Relaxed structures from a DFT study of these cases:
- the reaction triazole → C2H2N3* + H* (by N-H scission, opening one of the surface's Si-O bonds; triazole = 1,2,4-triazole) on methylated amorphous SiO2 (a model of SiOCH), with 2.8 Si-CH3 and 1.4 OH per nm²
- the reaction OH* + triazole → C2H2N3* + H2O (triazole = 1,2,4-triazole) on methylated amorphous SiO2 (a model of SiOCH), with 2.8 Si-CH3 and 1.4 OH per nm²
- 1,2,4-triazole adsorbed on methylated amorphous SiO2 (a model of SiOCH), with 2.8 Si-CH3 and 1.4 OH per nm²

They can include metastable forms and reference structures, such as a clean host or a free molecule. Learned potentials proposed many of the starting structures, and made any amorphous part.

A slab (C6H21N3O55Si29), relaxed in r2SCAN+rVV10 with the first 34 atoms held:
114
Lattice="12.0481 0 0 -0.1842 12.0409 0 0 0 30" pbc="T T F"
H 6.495 8.504 6
H 1.397 2.37 6.221
H 5.891 4.253 6.189
H 11.44 11.547 6.235
O 0.269 11.591 6.618
O 0.771 2.226 6.933
O 8.161 3.645 7.092
H 10.633 4.226 7.212
Si 6.606 3.958 7.436
Si 6.571 8.685 7.449
Si 0.771 0.764 7.654
O 7.192 10.182 7.744
H 2.94 4.14 7.884
Si 9.444 3.98 8.027
O 5.941 2.668 8.148
O 7.549 7.546 8.092
O 5.076 8.57 8.086
O 2.237 0.405 8.21
O 6.488 5.182 8.481
O 9.145 0.083 8.704
O 11.695 0.874 8.784
O 9.067 5.368 8.81
O 3.884 10.753 8.875
O 9.703 2.679 8.951
Si 7.654 6.183 8.968
Si 7.948 10.878 9.001
Si 3.326 0.06 9.346
Si 10.2 1.178 9.301
Si 4.285 9.267 9.312
O 8.806 9.659 9.647
O 2.968 8.441 9.835
O 6.863 11.426 10.101
O 5.329 9.28 10.562
O 2.308 11.819 10.685
Si 3.011 4.298 9.333
O 3.003 5.892 9.476
O 4.474 1.164 9.663
Si 5.367 2.516 9.671
O 4.381 3.745 9.989
O 1.798 3.595 10.152
O 7.305 6.468 10.515
Si 2.848 7.026 10.587
O 6.536 2.634 10.812
O 10.328 1.085 10.903
Si 9.207 9.478 11.209
O 1.412 6.797 11.308
O 10.694 10.013 11.456
O 11.732 3.256 11.562
O 4.138 7.035 11.584
Si 1.305 3.315 11.672
O 9.017 7.969 11.721
Si 7.098 11.467 11.715
Si 10.471 2.327 11.931
O 9.047 3.152 11.877
Si 4.967 8.407 11.921
Si 7.579 2.415 12.04
Si 7.669 7.095 11.953
Si 2.013 0.297 12.133
O 7.935 0.85 12.053
O 8.2 10.367 12.096
O 1.973 1.929 12.216
O 0.319 11.833 12.324
O 6.409 7.978 12.517
O 1.697 4.572 12.646
O 5.876 11.259 12.749
Si 1.166 6.116 12.769
Si 11.468 10.577 12.75
O 3.969 9.254 12.865
O 7.987 5.966 13.035
O 0.327 9.338 13.233
O 2.738 11.622 13.264
O 10.764 1.778 13.416
O 11.708 6.124 13.374
O 7.083 2.754 13.545
H 9.221 3.914 13.711
O 1.949 7.156 13.761
O 10.442 11.185 13.881
Si 3.356 10.286 13.961
Si 1.152 8.473 14.335
Si 10.286 0.637 14.447
Si 5.967 11.245 14.418
O 9.192 4.293 14.599
Si 8.505 5.776 14.572
H 8.268 10.324 14.706
O 8.761 0.954 14.802
H 7.009 9.1 14.77
O 6.219 0.73 14.931
Si 7.383 1.853 14.913
Si 11.294 6.505 14.947
O 9.702 6.831 14.938
O 2.26 9.509 14.882
O 4.533 10.712 14.95
C 7.264 10.119 15.067
O 0.045 7.897 15.358
H 6.245 5.439 15.451
C 7.114 6.031 15.741
H 6.821 7.083 15.73
N 11.224 0.75 15.915
H 11.343 4.245 15.942
H 0.253 11.057 16.033
H 0.86 5.071 16.065
C 11.824 5.205 16.125
H 7.262 10.166 16.159
C 7.323 2.746 16.506
C -0.061 11.991 16.472
H 6.435 3.372 16.59
N 11.054 1.843 16.726
H 8.214 3.345 16.676
H 7.386 5.776 16.766
H 11.593 5.517 17.147
H 7.265 1.984 17.287
N 0.573 0.462 17.594
C 11.909 1.615 17.702
H -0.022 2.305 18.523

A slab (C4H20O56Si29), relaxed in r2SCAN+rVV10 with the first 34 atoms held:
109
Lattice="12.0481 0 0 -0.1842 12.0409 0 0 0 30" pbc="T T F"
H 6.495 8.504 6
H 1.397 2.37 6.221
H 5.891 4.253 6.189
H 11.44 11.547 6.236
O 0.269 11.59 6.618
O 0.771 2.226 6.933
O 8.161 3.645 7.092
H 10.634 4.226 7.212
Si 6.606 3.958 7.436
Si 6.571 8.685 7.449
Si 0.771 0.764 7.654
O 7.192 10.182 7.744
H 2.94 4.14 7.884
Si 9.444 3.98 8.027
O 5.941 2.668 8.148
O 7.549 7.546 8.092
O 5.076 8.57 8.086
O 2.237 0.405 8.21
O 6.488 5.182 8.481
O 9.145 0.083 8.704
O 11.695 0.874 8.784
O 9.067 5.368 8.81
O 3.884 10.753 8.875
O 9.703 2.679 8.951
Si 7.654 6.183 8.968
Si 7.948 10.878 9
Si 3.326 0.06 9.346
Si 10.2 1.178 9.301
Si 4.285 9.267 9.312
O 8.806 9.659 9.647
O 2.968 8.441 9.835
O 6.863 11.426 10.101
O 5.329 9.28 10.562
O 2.308 11.819 10.685
Si 3.01 4.297 9.328
O 3.016 5.893 9.459
O 4.469 1.163 9.658
Si 5.361 2.514 9.666
O 4.375 3.743 9.989
O 1.792 3.606 10.149
O 7.312 6.46 10.518
Si 2.856 7.021 10.57
O 6.521 2.619 10.802
O 10.33 1.1 10.905
Si 9.189 9.483 11.217
O 1.409 6.795 11.271
O 11.713 3.281 11.541
O 10.665 10.038 11.491
O 4.137 7.028 11.578
Si 1.282 3.32 11.661
O 9.014 7.97 11.734
Si 7.088 11.482 11.714
O 9.013 3.168 11.784
Si 10.432 2.371 11.917
Si 4.977 8.393 11.917
Si 7.575 2.436 12.023
Si 7.685 7.068 11.959
Si 2 0.298 12.128
O 7.919 0.86 12.082
O 8.166 10.358 12.098
O 1.952 1.933 12.211
O 0.312 11.835 12.343
O 6.411 7.936 12.523
O 1.675 4.581 12.642
Si 1.154 6.13 12.729
O 5.849 11.266 12.731
Si 11.414 10.623 12.792
O 3.983 9.239 12.872
O 8.036 5.923 13.024
O 11.686 6.154 13.316
O 0.238 9.368 13.317
O 2.73 11.615 13.258
O 10.735 1.841 13.403
O 7.038 2.795 13.51
O 1.918 7.179 13.728
Si 3.355 10.278 13.95
O 10.395 11.272 13.899
Si 1.124 8.481 14.344
Si 5.953 11.269 14.395
Si 10.282 0.738 14.49
Si 8.483 5.736 14.575
O 9.088 4.212 14.68
H 7.08 9.151 14.685
H 8.274 10.438 14.735
O 6.205 0.755 14.892
O 8.753 1.077 14.86
Si 7.341 1.914 14.879
Si 11.31 6.471 14.899
O 2.256 9.502 14.874
O 4.525 10.723 14.944
O 9.715 6.743 14.974
C 7.269 10.164 15.044
H 6.18 5.491 15.345
H 9.72 4.045 15.382
O 0.059 7.832 15.384
H 11.74 4.093 15.486
H 6.761 7.142 15.558
C 7.038 6.09 15.654
O 11.118 0.942 15.868
H 11.957 0.49 15.963
C 11.889 5.067 15.959
H 0.916 5.171 16.124
H 7.224 10.158 16.136
C 7.095 2.794 16.476
H 6.174 3.377 16.455
H 7.24 5.893 16.708
H 7.909 3.446 16.778
H 11.415 5.065 16.944
H 6.972 2.02 17.237
